Relaxed point defects in AgIn3As2Te2 (P-4m2)

Each is one defect in a periodic cell, named by the atoms that it adds and removes. Nearby atoms may have rearranged, and its site needn't be the most stable one. Unless it was free, the lattice is the bulk crystal's, which may come from another functional.

One interstitial Al atom (Ag6AlAs12In18Te12, charge +3), loosely relaxed in r2SCAN+rVV10:
49
Lattice="-8.7776 4.3888 0 -8.7776 -8.7776 0 4.3888 0 12.7418" pbc="T T T"
Ag -4.403 -0.137 0.024
Ag -8.726 -8.419 0.081
Ag -8.874 0.283 0.234
Al -8.844 -6.097 1.092
Te -6.703 -4.587 1.642
Te -10.951 -4.528 1.646
Te -11.167 -0.061 1.646
Te -15.232 -4.447 1.658
Te -6.586 -0.096 1.664
Te -2.207 0.015 1.669
In -2.164 -2.265 3.399
In -10.849 -2.183 3.431
In -6.609 2.103 3.4
In -6.452 -6.759 3.548
In -6.627 -2.233 3.461
In -11.034 -6.72 3.603
As -4.383 -2.256 4.842
As -8.733 -6.621 4.898
As -13.037 -2.272 4.925
As -8.784 2.191 4.882
As -8.75 -2.223 4.972
As -4.469 2.156 4.95
In -13.158 -4.434 6.442
In -8.77 -4.442 6.42
In -4.347 -4.43 6.363
In -4.415 -0.079 6.386
In -8.765 0.038 6.404
In -0.009 -0.022 6.414
As -6.542 -4.413 7.839
As -10.968 -4.444 7.898
As -2.187 -4.396 7.873
As 2.195 -0.052 7.884
As -6.586 0.031 7.878
As -2.219 0.007 7.855
In -6.695 -6.614 9.281
In -10.803 -2.219 9.293
In -6.556 -2.193 9.274
In -2.145 -2.187 9.319
In -6.555 2.185 9.441
In -2.251 2.166 9.406
Te -4.371 -1.7 10.941
Te -4.371 -6.353 10.984
Te -8.798 -6.759 11.072
Te -8.691 -2.343 11.071
Te -0.014 -2.302 11.107
Te -4.387 2.443 11.255
Ag -4.529 -3.918 12.353
Ag -8.724 -4.571 12.641
Ag -8.936 -0.154 12.649

One interstitial Al atom (Ag12AlAs24In36Te24, charge +1), relaxed in r2SCAN+rVV10:
97
Lattice="-8.7776 0 12.7418 -13.1663 8.7776 0 -13.1663 -8.7776 0" pbc="T T T"
Al -10.944 -6.559 0.002
Ag -26.254 0.045 0.005
Ag -8.767 4.397 0.005
Te -19.729 -4.388 1.639
Te -15.326 -4.392 1.627
Te -19.753 0.012 1.636
Te -15.364 0.016 1.632
Te -10.966 0.022 1.637
Te -6.57 0.01 1.637
Te -2.16 0.018 1.627
Te -19.803 4.386 1.621
Te -15.386 4.387 1.628
Te -10.977 4.379 1.64
Te -10.982 -4.302 1.799
Te -24.114 -0.068 1.786
In -15.36 -6.575 3.377
In -19.739 -2.195 3.371
In -15.364 -2.183 3.357
In -6.578 -2.189 3.361
In -19.733 2.206 3.376
In -15.361 2.203 3.382
In -10.981 2.2 3.395
In -6.584 2.199 3.384
In -15.369 6.585 3.355
In -24.131 -2.33 3.514
In -10.954 -2.038 3.516
In -24.129 2.197 3.519
As -17.555 6.575 4.845
As -17.552 -6.58 4.861
As -26.376 -2.201 4.885
As -21.897 -2.201 4.903
As -17.549 -2.181 4.851
As -13.197 -2.174 4.875
As -8.729 -2.181 4.906
As -26.355 2.199 4.907
As -21.9 2.197 4.908
As -17.552 2.202 4.869
As -13.176 2.196 4.878
As -8.777 2.195 4.87
In -17.545 -4.378 6.33
In -4.378 -0.007 6.326
In -21.931 -4.402 6.367
In -13.134 -4.354 6.362
In -26.305 -0.021 6.368
In -21.931 -0.008 6.389
In -17.556 0.004 6.353
In -13.212 0.005 6.372
In -8.766 0.017 6.374
In -21.931 4.4 6.39
In -17.554 4.395 6.357
In -13.212 4.389 6.361
As -24.157 -4.355 7.806
As -19.73 -4.367 7.842
As -15.344 -4.337 7.807
As -28.513 -0.036 7.808
As -10.991 -0.024 7.815
As -6.56 -0.032 7.84
As -24.123 -0.002 7.865
As -19.735 -0.001 7.86
As -15.389 0.013 7.873
As -24.123 4.398 7.867
As -19.734 4.385 7.86
As -15.383 4.39 7.872
In -19.732 -6.59 9.237
In -28.382 2.205 9.189
In -11.104 2.202 9.22
In -28.522 -2.19 9.346
In -24.136 -2.201 9.344
In -19.74 -2.185 9.348
In -15.358 -2.183 9.348
In -10.97 -2.182 9.35
In -24.107 2.197 9.342
In -19.74 2.191 9.346
In -15.395 2.202 9.355
In -19.74 6.566 9.352
Te -30.621 2.162 10.946
Te -22.007 -6.599 10.953
Te -26.328 -2.194 11.078
Te -21.933 -2.224 11.085
Te -17.553 -2.231 11.095
Te -13.164 -2.189 11.08
Te -26.309 2.2 11.058
Te -21.926 2.194 11.086
Te -17.569 2.192 11.103
Te -13.187 2.197 11.07
Te -21.932 6.604 11.087
Te -17.551 6.593 11.093
Ag -21.877 -4.451 12.724
Ag -17.654 -4.477 12.71
Ag -26.311 -4.387 12.733
Ag -30.742 0.031 12.74
Ag -26.334 0.01 12.72
Ag -21.944 -0.014 12.728
Ag -17.544 -0.02 12.73
Ag -13.147 0.007 12.736
Ag -26.37 4.391 12.731
Ag -21.958 4.402 12.734

One interstitial Al atom (Ag12AlAs24In36Te24, charge +2, atomic moments summing to 0.6 μB), relaxed in r2SCAN+rVV10:
97
Lattice="-8.7776 0 12.7418 -13.1663 8.7776 0 -13.1663 -8.7776 0" pbc="T T T"
Ag -17.626 4.363 0.014
Ag -8.724 4.354 0.014
Ag -13.179 4.562 0.022
Ag -13.16 -8.554 0.071
Ag -13.219 0.281 0.102
Al -13.173 -6.207 1.232
Te -19.676 -4.384 1.63
Te -15.353 -4.43 1.647
Te -11.008 -4.441 1.628
Te -19.757 0.006 1.644
Te -15.441 0.018 1.639
Te -10.964 0.005 1.62
Te -6.591 0.002 1.638
Te -19.844 4.388 1.62
Te -15.396 4.385 1.622
Te -10.954 4.389 1.616
Te -24.064 -0.006 1.665
Te -2.261 -0.013 1.673
In -24.143 -2.24 3.394
In -19.752 -2.191 3.369
In -6.591 -2.199 3.361
In -15.335 -2.134 3.406
In -11.008 -2.144 3.392
In -19.72 2.206 3.367
In -15.369 2.213 3.392
In -10.978 2.202 3.369
In -6.606 2.199 3.361
In -15.365 6.53 3.401
In -15.458 -6.648 3.503
In -24.03 2.135 3.495
As -17.552 -2.196 4.844
As -8.792 -2.206 4.836
As -26.326 2.204 4.845
As -8.787 2.201 4.85
As -17.636 -6.579 4.936
As -26.334 -2.194 4.862
As -21.939 -2.189 4.86
As -13.166 -2.198 4.887
As -21.861 2.207 4.934
As -17.555 2.22 4.874
As -13.165 2.196 4.854
As -17.573 6.579 4.856
In -21.943 -4.388 6.335
In -26.338 0.005 6.345
In -17.549 0.009 6.332
In -8.789 -0.002 6.317
In -13.175 4.388 6.347
In -17.554 -4.351 6.375
In -13.155 -4.391 6.378
In -21.931 -0.016 6.382
In -13.172 0.019 6.363
In -21.944 4.425 6.39
In -17.576 4.406 6.375
In -17.569 8.744 6.377
As -24.133 -4.365 7.826
As -19.763 -4.352 7.843
As -15.356 -4.399 7.843
As -28.525 -0.02 7.835
As -24.148 0.033 7.825
As -19.727 0.017 7.837
As -15.367 -0.016 7.836
As -10.962 -0.003 7.833
As -6.612 -0.021 7.837
As -15.364 4.375 7.835
As -24.133 4.417 7.868
As -19.759 4.424 7.876
In -19.656 -6.575 9.248
In -28.519 -2.217 9.318
In -24.161 -2.164 9.291
In -19.726 -2.162 9.326
In -15.353 -2.205 9.326
In -28.495 2.176 9.309
In -24.132 2.211 9.34
In -19.748 2.209 9.335
In -15.388 2.18 9.312
In -11.063 2.209 9.262
In -10.967 -2.167 9.365
In -19.756 6.603 9.383
Te -21.94 -6.468 10.981
Te -21.957 -1.847 10.998
Te -30.702 2.13 11.037
Te -13.184 2.125 11.048
Te -26.322 -2.231 11.053
Te -17.548 -2.213 11.067
Te -13.172 -2.241 11.071
Te -26.33 2.188 11.068
Te -17.555 2.18 11.07
Te -21.941 2.361 11.068
Te -17.533 6.528 11.068
Te -21.949 6.761 11.137
Ag -22.012 -4.091 12.42
Ag -17.611 -4.448 12.641
Ag -26.308 -4.452 12.654
Ag -30.68 -0.056 12.688
Ag -13.199 -0.059 12.717
Ag -26.394 -0.033 12.666
Ag -17.549 -0.019 12.71

One interstitial Ni atom (Ag6As12In18NiTe12, charge +2), relaxed in r2SCAN+rVV10:
49
Lattice="-8.7776 4.3888 0 -8.7776 -8.7776 0 4.3888 0 12.7418" pbc="T T T"
Ag -8.96 -4.245 0.138
Ag -13.15 -0.095 0.052
Ag -8.523 0.047 0.115
Te -11.26 -4.374 1.628
Te -6.635 -4.343 1.602
Te -10.866 -0.016 1.572
Te -6.22 0.008 1.591
Te -15.695 -4.315 1.675
Te -1.877 0.039 1.757
Ni -8.748 3.365 2.986
In -6.612 -6.45 3.439
In -2.237 -2.335 3.413
In -11.004 -2.166 3.365
In -6.536 -2.171 3.358
In -6.457 2.13 3.391
In -10.956 -6.466 3.463
As -8.771 -2.162 4.784
As -8.778 -6.48 4.929
As -13.175 -2.154 4.869
As -4.382 -2.188 4.888
As -4.363 2.217 4.937
As -8.734 2.23 4.965
In -4.377 -4.37 6.398
In -13.154 -4.328 6.385
In -8.761 -4.274 6.382
In -8.771 -0.065 6.378
In -4.369 -0.007 6.4
In 0.025 0.093 6.402
As -10.958 -4.327 7.85
As -6.582 -0.007 7.847
As -6.582 -4.302 7.854
As -2.175 -4.334 7.857
As -2.172 0.019 7.859
As 2.221 0.046 7.864
In -6.568 -6.505 9.29
In -10.969 -2.139 9.329
In -6.56 2.205 9.295
In -2.153 2.237 9.3
In -6.589 -2.164 9.413
In -2.178 -2.157 9.381
Te -8.741 -6.669 11.046
Te -4.402 -6.339 11.031
Te -4.344 2.128 11.025
Te -8.829 -2.267 11.113
Te 0.062 -2.312 11.064
Te -4.376 -2.113 11.115
Ag -4.5 -8.688 12.311
Ag -9.083 -4.539 12.713
Ag 0.372 -0.119 12.655

One interstitial Ni atom (Ag6As12In18NiTe12, charge +4, atomic moments summing to 1.7 μB), loosely relaxed in r2SCAN+rVV10:
49
Lattice="-8.7776 4.3888 0 -8.7776 -8.7776 0 4.3888 0 12.7418" pbc="T T T"
Ag -4.195 0.068 0.009
Ag -8.968 -4.534 0.064
Ag -4.471 -4.339 0.054
Ag -8.716 -0.125 0.142
Ni -8.618 -7.014 1.13
Te -6.45 0.011 1.629
Te -10.993 0.108 1.633
Te -1.978 0.215 1.635
Te -6.677 -4.488 1.68
Te -15.447 -4.273 1.699
Te -11.128 -4.316 1.685
In -6.624 -2.185 3.401
In -10.98 -2.089 3.407
In -2.15 -2.084 3.403
In -6.641 2.187 3.423
In -11.018 -6.444 3.538
In -6.519 -6.541 3.617
As -4.389 -2.165 4.811
As -8.799 -2.188 4.872
As -8.791 2.194 4.909
As -4.458 2.237 4.913
As -8.792 -6.561 4.951
As -13.094 -2.156 4.975
In -4.416 0.002 6.344
In -13.165 -4.369 6.427
In -8.762 -4.351 6.413
In -4.361 -4.31 6.383
In -8.797 -0.019 6.372
In -0.008 -0.008 6.399
As -6.606 -0.011 7.832
As -2.22 -0.043 7.832
As -10.966 -4.385 7.89
As -2.193 -4.361 7.885
As -6.553 -4.34 7.878
As 2.182 0.023 7.886
In -6.613 -6.548 9.32
In -10.913 -2.172 9.313
In -6.639 2.18 9.28
In -2.183 2.153 9.271
In -6.535 -2.155 9.355
In -2.22 -2.189 9.374
Te -4.416 1.862 10.954
Te -4.362 -6.642 11.123
Te -8.8 -6.537 11.09
Te -8.752 -2.12 11.108
Te -0.002 -2.147 11.128
Te -4.389 -2.302 11.183
Ag -4.281 4.064 12.343
Ag -8.928 -4.328 12.702

One interstitial Ni atom (Ag6As12In18NiTe12, charge +1, atomic moments summing to 0.8 μB), relaxed in r2SCAN+rVV10:
49
Lattice="-8.7776 4.3888 0 -8.7776 -8.7776 0 4.3888 0 12.7418" pbc="T T T"
Ag -13.16 -0.104 0.044
Ag -8.929 -4.243 0.122
Ag -8.571 0.059 0.124
Te -11.194 -4.371 1.641
Te -6.624 -4.354 1.619
Te -10.899 -0.017 1.593
Te -6.291 0.009 1.613
Te -15.577 -4.328 1.684
Te -1.976 0.039 1.741
Ni -8.746 3.386 2.947
In -10.945 -6.493 3.446
In -6.586 -6.49 3.427
In -2.237 -2.301 3.411
In -10.989 -2.177 3.373
In -6.547 -2.172 3.361
In -6.468 2.142 3.399
As -8.768 -2.174 4.806
As -8.763 -6.494 4.915
As -13.161 -2.153 4.876
As -4.39 -2.186 4.885
As -8.743 2.234 4.947
As -4.353 2.227 4.924
In -4.38 -4.368 6.394
In -13.156 -4.332 6.385
In -8.763 -4.301 6.389
In -8.772 -0.05 6.365
In -4.369 0.007 6.38
In 0.017 0.082 6.389
As -2.175 -4.332 7.847
As -6.58 0.009 7.833
As -10.964 -4.328 7.859
As -6.577 -4.314 7.861
As -2.182 0.034 7.853
As 2.212 0.055 7.862
In -6.577 -6.512 9.322
In -10.959 -2.133 9.334
In -6.571 2.216 9.294
In -2.181 2.237 9.316
In -6.565 -2.15 9.388
In -2.179 -2.148 9.361
Te -4.387 -6.369 11.045
Te 0.043 -2.32 11.049
Te -4.379 2.149 11.041
Te -8.769 -6.682 11.053
Te -8.792 -2.264 11.086
Te -4.365 -2.104 11.108
Ag -4.458 -8.691 12.398
Ag -9.001 -4.513 12.694
Ag 0.295 -0.14 12.661

One interstitial Ni atom (Ag6As12In18NiTe12, charge +3, atomic moments summing to 1 μB), loosely relaxed in r2SCAN+rVV10:
49
Lattice="-8.7776 4.3888 0 -8.7776 -8.7776 0 4.3888 0 12.7418" pbc="T T T"
Ag -4.169 0.094 -0.001
Ag -8.99 -4.557 0.094
Ag -4.452 -4.326 0.075
Ag -8.651 -0.164 0.166
Ni -8.635 -7.055 1.098
Te -6.383 0.023 1.647
Te -10.951 0.092 1.628
Te -1.948 0.206 1.633
Te -6.696 -4.449 1.666
Te -15.476 -4.275 1.677
Te -11.174 -4.319 1.69
In -6.586 -2.181 3.383
In -10.955 -2.091 3.397
In -2.11 -2.115 3.389
In -6.608 2.191 3.416
In -10.966 -6.438 3.506
In -6.515 -6.515 3.565
As -4.355 -2.166 4.802
As -8.761 -6.559 4.946
As -13.087 -2.155 4.949
As -8.77 -2.198 4.856
As -8.754 2.189 4.91
As -4.415 2.239 4.894
In -4.387 0.008 6.323
In -13.141 -4.367 6.401
In -8.744 -4.349 6.406
In -4.34 -4.316 6.368
In -8.768 -0.033 6.361
In 0.02 -0.009 6.394
As -6.575 -0.016 7.82
As -2.194 -0.025 7.826
As -10.948 -4.361 7.88
As -6.534 -4.346 7.869
As -2.169 -4.34 7.875
As 2.21 0.009 7.878
In -6.585 -6.557 9.314
In -6.49 -2.166 9.348
In -10.903 -2.148 9.314
In -6.606 2.167 9.285
In -2.17 2.177 9.262
In -2.208 -2.168 9.382
Te -4.377 1.819 10.951
Te -4.361 -6.656 11.122
Te -8.779 -6.513 11.081
Te -8.726 -2.091 11.091
Te 0.022 -2.14 11.125
Te -4.367 -2.328 11.186
Ag -4.318 4.035 12.327
Ag -8.945 -4.291 12.691

One interstitial Ni atom (Ag12As24In36NiTe24), loosely relaxed in r2SCAN+rVV10:
97
Lattice="-8.7776 0 12.7418 -13.1663 8.7776 0 -13.1663 -8.7776 0" pbc="T T T"
Ag -13.164 -8.638 0.046
Ag -13.241 -4.351 0.041
Ag -17.638 0.02 0.008
Ag -8.771 0.018 0.013
Te -15.464 -4.319 1.615
Te -10.989 -4.32 1.615
Te -19.855 0.019 1.629
Te -15.415 0.036 1.626
Te -10.991 0.038 1.632
Te -19.774 4.409 1.646
Te -19.811 -4.371 1.65
Te -24.152 0.003 1.706
Te -6.565 0.017 1.654
Te -2.196 -0.018 1.695
Te -15.385 4.393 1.65
Te -11.023 4.405 1.653
Ni -26.368 1.061 2.82
In -15.399 -6.477 3.391
In -24.164 -2.209 3.425
In -19.778 -2.168 3.378
In -10.979 -2.15 3.373
In -6.601 -2.18 3.394
In -15.398 -2.149 3.371
In -19.767 2.208 3.378
In -15.379 2.206 3.393
In -10.992 2.214 3.392
In -6.604 2.216 3.392
In -24.129 2.307 3.402
In -15.369 6.559 3.42
As -13.188 -2.17 4.836
As -17.572 -6.565 4.867
As -26.352 -2.221 4.908
As -21.96 -2.183 4.883
As -17.584 -2.166 4.866
As -8.797 -2.176 4.875
As -26.339 2.146 4.919
As -21.954 2.217 4.873
As -17.578 2.208 4.871
As -13.184 2.185 4.878
As -8.798 2.21 4.877
As -17.578 6.588 4.881
In -13.182 -4.358 6.316
In -21.965 -4.375 6.37
In -17.576 -4.364 6.353
In -26.348 -0.038 6.399
In -21.979 0.016 6.363
In -17.585 0.018 6.366
In -13.189 -0.005 6.367
In -8.802 0.017 6.365
In -4.405 0.013 6.355
In -21.968 4.406 6.368
In -17.588 4.396 6.37
In -13.19 4.363 6.385
As -19.767 -4.362 7.846
As -15.368 -4.384 7.827
As -15.385 -0.002 7.848
As -6.601 0.018 7.846
As -24.167 4.394 7.847
As -24.156 -4.391 7.864
As -28.56 -0.007 7.861
As -24.15 -0.007 7.877
As -19.781 0.025 7.851
As -10.993 -0.006 7.856
As -19.779 4.408 7.862
As -15.392 4.378 7.861
In -19.777 -6.558 9.317
In -28.564 -2.199 9.337
In -19.774 -2.17 9.338
In -15.369 -2.199 9.327
In -28.541 2.201 9.319
In -24.159 2.203 9.339
In -19.776 2.213 9.343
In -15.386 2.184 9.341
In -10.986 2.19 9.335
In -19.791 6.606 9.341
In -24.147 -2.201 9.355
In -10.979 -2.195 9.351
Te -17.579 -6.512 11.05
Te -21.959 -6.519 11.069
Te -26.364 -2.162 11.064
Te -21.954 -2.175 11.092
Te -17.563 -2.151 11.056
Te -13.179 -2.189 11.075
Te -26.359 2.204 11.071
Te -21.968 2.238 11.083
Te -17.577 2.2 11.078
Te -13.18 2.204 11.068
Te -17.594 6.584 11.077
Te -21.964 6.683 11.105
Ag -30.802 0.057 12.633
Ag -26.441 -4.364 12.688
Ag -17.569 -4.326 12.73
Ag -21.982 0.037 12.737
Ag -13.164 0.015 12.723
Ag -26.357 4.396 12.736
Ag -17.616 4.397 12.73
Ag -21.98 4.457 12.711

One interstitial Co atom (Ag6As12CoIn18Te12, charge +3, atomic moments summing to 3.4 μB), loosely relaxed in r2SCAN+rVV10:
49
Lattice="-8.7776 4.3888 0 -8.7776 -8.7776 0 4.3888 0 12.7418" pbc="T T T"
Ag -4.395 -4.329 0.028
Ag -8.855 -4.519 0.074
Ag -8.689 -0.186 0.153
Co -8.722 -7.013 1.171
Te -10.959 0.099 1.649
Te -6.615 -4.426 1.677
Te -15.456 -4.27 1.653
Te -11.08 -4.348 1.673
Te -6.435 0.026 1.652
Te -2.044 0.185 1.668
In -6.601 -2.164 3.406
In -10.964 -2.103 3.391
In -2.14 -2.113 3.422
In -6.639 2.214 3.398
In -11.033 -6.441 3.542
In -6.531 -6.513 3.554
As -4.38 -2.16 4.832
As -8.789 -6.554 4.928
As -13.105 -2.165 4.939
As -8.788 -2.192 4.869
As -8.773 2.202 4.921
As -4.473 2.243 4.92
In -13.172 -4.357 6.415
In -8.773 -4.349 6.405
In -4.367 -4.327 6.368
In -8.796 -0.024 6.372
In -4.419 0.009 6.353
In 0.004 0.006 6.393
As -6.609 0 7.839
As -2.212 -0.016 7.827
As -10.976 -4.37 7.886
As -2.202 -4.364 7.88
As -6.563 -4.343 7.866
As 2.189 0.044 7.894
In -6.618 -6.529 9.338
In -10.951 -2.169 9.337
In -6.546 -2.162 9.347
In -6.618 2.197 9.286
In -2.2 2.175 9.281
In -2.232 -2.178 9.355
Te -4.409 1.834 10.974
Te -4.396 -6.715 11.146
Te -8.811 -6.529 11.098
Te -4.395 -2.321 11.149
Te -8.768 -2.119 11.1
Te -0.005 -2.149 11.1
Ag -4.384 4.006 12.429
Ag -8.874 -4.314 12.722
Ag 0.16 0.054 12.73

One interstitial Co atom (Ag6As12CoIn18Te12, charge +1, atomic moments summing to 1.9 μB), loosely relaxed in r2SCAN+rVV10:
49
Lattice="-8.7776 4.3888 0 -8.7776 -8.7776 0 4.3888 0 12.7418" pbc="T T T"
Ag -4.415 -4.245 0.038
Ag -8.87 -4.605 0.166
Ag -8.701 -0.278 0.188
Co -8.805 -7.217 0.991
Te -15.516 -4.244 1.635
Te -2.112 0.154 1.641
Te -11.139 -4.319 1.682
Te -6.607 -4.329 1.695
Te -10.974 0.091 1.659
Te -6.451 0.081 1.669
In -10.985 -2.103 3.401
In -6.591 -2.107 3.421
In -2.147 -2.103 3.402
In -6.65 2.277 3.393
In -11.023 -6.463 3.486
In -6.559 -6.485 3.487
As -4.374 -2.142 4.85
As -8.795 -6.542 4.915
As -8.798 -2.183 4.87
As -13.145 -2.137 4.924
As -8.785 2.202 4.923
As -4.464 2.261 4.9
In -13.184 -4.335 6.398
In -8.78 -4.35 6.407
In -4.39 -4.317 6.385
In -8.825 -0.024 6.385
In -4.426 0.035 6.359
In -0.01 0.016 6.388
As -6.624 -0.014 7.828
As -2.22 -0.005 7.826
As -2.226 -4.354 7.895
As -10.993 -4.337 7.872
As -6.58 -4.339 7.881
As 2.181 0.052 7.88
In -6.651 2.195 9.269
In -2.199 2.203 9.267
In -6.652 -6.534 9.367
In -10.947 -2.16 9.374
In -6.565 -2.162 9.39
In -2.232 -2.163 9.389
Te -4.422 1.68 10.875
Te -4.419 -6.719 11.134
Te -8.851 -6.453 11.074
Te -8.773 -2.055 11.103
Te -0.002 -2.094 11.071
Te -4.402 -2.4 11.163
Ag -4.477 3.857 12.28
Ag -8.929 -4.246 12.728
Ag 0.101 0.124 12.69

One interstitial Co atom (Ag6As12CoIn18Te12, charge -1), loosely relaxed in r2SCAN+rVV10:
49
Lattice="-8.7776 4.3888 0 -8.7776 -8.7776 0 4.3888 0 12.7418" pbc="T T T"
Ag -4.455 -4.457 0.028
Ag -8.911 -4.403 0.016
Ag -8.89 4.203 0.004
Ag -8.667 -0.034 0.148
Te -6.665 -4.339 1.641
Te -10.991 -0.063 1.614
Te -6.348 -0.06 1.574
Te -11.122 -4.38 1.65
Te -15.498 -4.247 1.704
Te -2.126 0.013 1.839
Co -8.728 3.343 2.937
In -6.469 2.149 3.291
In -6.559 -6.476 3.449
In -10.979 -2.205 3.386
In -6.516 -2.174 3.396
In -10.891 -6.507 3.456
In -2.061 -2.362 3.503
As -8.76 -2.141 4.829
As -8.728 -6.438 4.945
As -4.322 -2.188 4.871
As -13.142 -2.127 4.913
As -4.357 2.248 4.858
As -8.536 2.345 4.993
In -4.406 0.036 6.335
In -8.883 0.066 6.278
In -13.198 -4.343 6.368
In -8.794 -4.259 6.425
In -4.399 -4.329 6.425
In -0.022 0.133 6.39
As -6.647 0.03 7.761
As -2.232 0.068 7.848
As -11.015 -4.307 7.879
As -6.593 -4.292 7.905
As -2.211 -4.343 7.894
As 2.185 0.103 7.872
In -6.596 2.226 9.239
In -2.221 -2.126 9.339
In -2.253 2.255 9.334
In -6.584 -6.494 9.373
In -11.057 -2.134 9.403
In -6.598 -2.085 9.367
Te 0.024 -2.295 11.013
Te -4.452 2.086 11.049
Te -8.821 -6.656 11.062
Te -8.818 -2.244 11.085
Te -4.397 -2.18 11.106
Te -4.458 -6.656 11.174
Ag 0.245 -0.125 12.648
Ag -8.939 -4.482 12.707

One interstitial Co atom (Ag6As12CoIn18Te12, atomic moments summing to 1.2 μB), loosely relaxed in r2SCAN+rVV10:
49
Lattice="-8.7776 4.3888 0 -8.7776 -8.7776 0 4.3888 0 12.7418" pbc="T T T"
Ag -8.92 -4.394 0.036
Ag -13.22 -0.073 0.051
Ag -8.674 -0.033 0.125
Te -6.662 -4.348 1.631
Te -10.969 0.034 1.641
Te -6.393 -0.003 1.606
Te -15.422 -4.261 1.673
Te -11.117 -4.345 1.658
Te -2.172 0.052 1.738
Co -8.706 3.331 2.911
In -10.916 -6.488 3.438
In -6.569 -6.475 3.434
In -10.985 -2.154 3.387
In -6.558 -2.17 3.373
In -6.384 2.15 3.383
In -2.205 -2.264 3.51
As -8.773 -2.184 4.829
As -8.745 -6.518 4.926
As -4.404 -2.182 4.909
As -13.155 -2.134 4.895
As -4.3 2.238 4.932
As -8.634 2.222 4.979
In -8.856 -0.036 6.348
In -4.389 -4.357 6.417
In -13.183 -4.323 6.387
In -8.792 -4.314 6.406
In -4.388 0.021 6.383
In -0.015 0.06 6.4
As -6.625 0.032 7.797
As -10.995 -4.314 7.876
As -6.592 -4.315 7.874
As -2.212 -4.341 7.898
As -2.212 0.056 7.869
As 2.187 0.072 7.866
In -6.589 -6.51 9.345
In -6.586 -2.115 9.349
In -6.589 2.226 9.279
In -2.237 2.26 9.34
In -11.029 -2.134 9.389
In -2.221 -2.132 9.356
Te 0.016 -2.305 11.03
Te -8.802 -6.635 11.057
Te -4.448 -6.592 11.131
Te -8.789 -2.216 11.076
Te -4.409 -2.185 11.107
Te -4.435 2.112 11.071
Ag 0.169 -0.117 12.616
Ag -8.9 -4.454 12.678
Ag -4.446 4.297 12.655

One interstitial Co atom (Ag6As12CoIn18Te12, charge +2, atomic moments summing to 2.6 μB), loosely relaxed in r2SCAN+rVV10:
49
Lattice="-8.7776 4.3888 0 -8.7776 -8.7776 0 4.3888 0 12.7418" pbc="T T T"
Ag -4.388 -4.283 0.02
Ag -8.851 -4.566 0.156
Ag -8.678 -0.257 0.176
Co -8.752 -7.133 1.111
Te -15.467 -4.257 1.637
Te -10.956 0.084 1.648
Te -6.585 -4.363 1.679
Te -11.113 -4.34 1.676
Te -6.427 0.063 1.661
Te -2.066 0.152 1.652
In -10.967 -2.105 3.4
In -6.592 -2.121 3.418
In -2.136 -2.121 3.417
In -6.634 2.251 3.403
In -11.014 -6.454 3.515
In -6.537 -6.485 3.513
As -4.371 -2.153 4.844
As -8.779 -6.55 4.923
As -13.121 -2.151 4.93
As -8.786 -2.188 4.876
As -8.77 2.199 4.928
As -4.455 2.249 4.911
In -8.766 -4.351 6.41
In -13.167 -4.345 6.405
In -4.373 -4.323 6.382
In -8.804 -0.025 6.389
In -4.41 0.02 6.36
In 0.011 0.008 6.398
As -6.605 -0.01 7.837
As -2.205 -0.007 7.828
As -2.209 -4.354 7.895
As -10.978 -4.344 7.883
As -6.562 -4.348 7.881
As 2.2 0.043 7.896
In -6.627 2.189 9.292
In -2.198 2.197 9.271
In -6.627 -6.538 9.365
In -10.931 -2.157 9.369
In -6.551 -2.166 9.372
In -2.223 -2.163 9.38
Te -4.403 1.747 10.934
Te -4.392 -6.725 11.148
Te -8.834 -6.498 11.077
Te -8.752 -2.09 11.11
Te 0.002 -2.111 11.09
Te -4.394 -2.378 11.155
Ag -4.423 3.924 12.366
Ag -8.887 -4.298 12.709
Ag 0.146 0.097 12.711
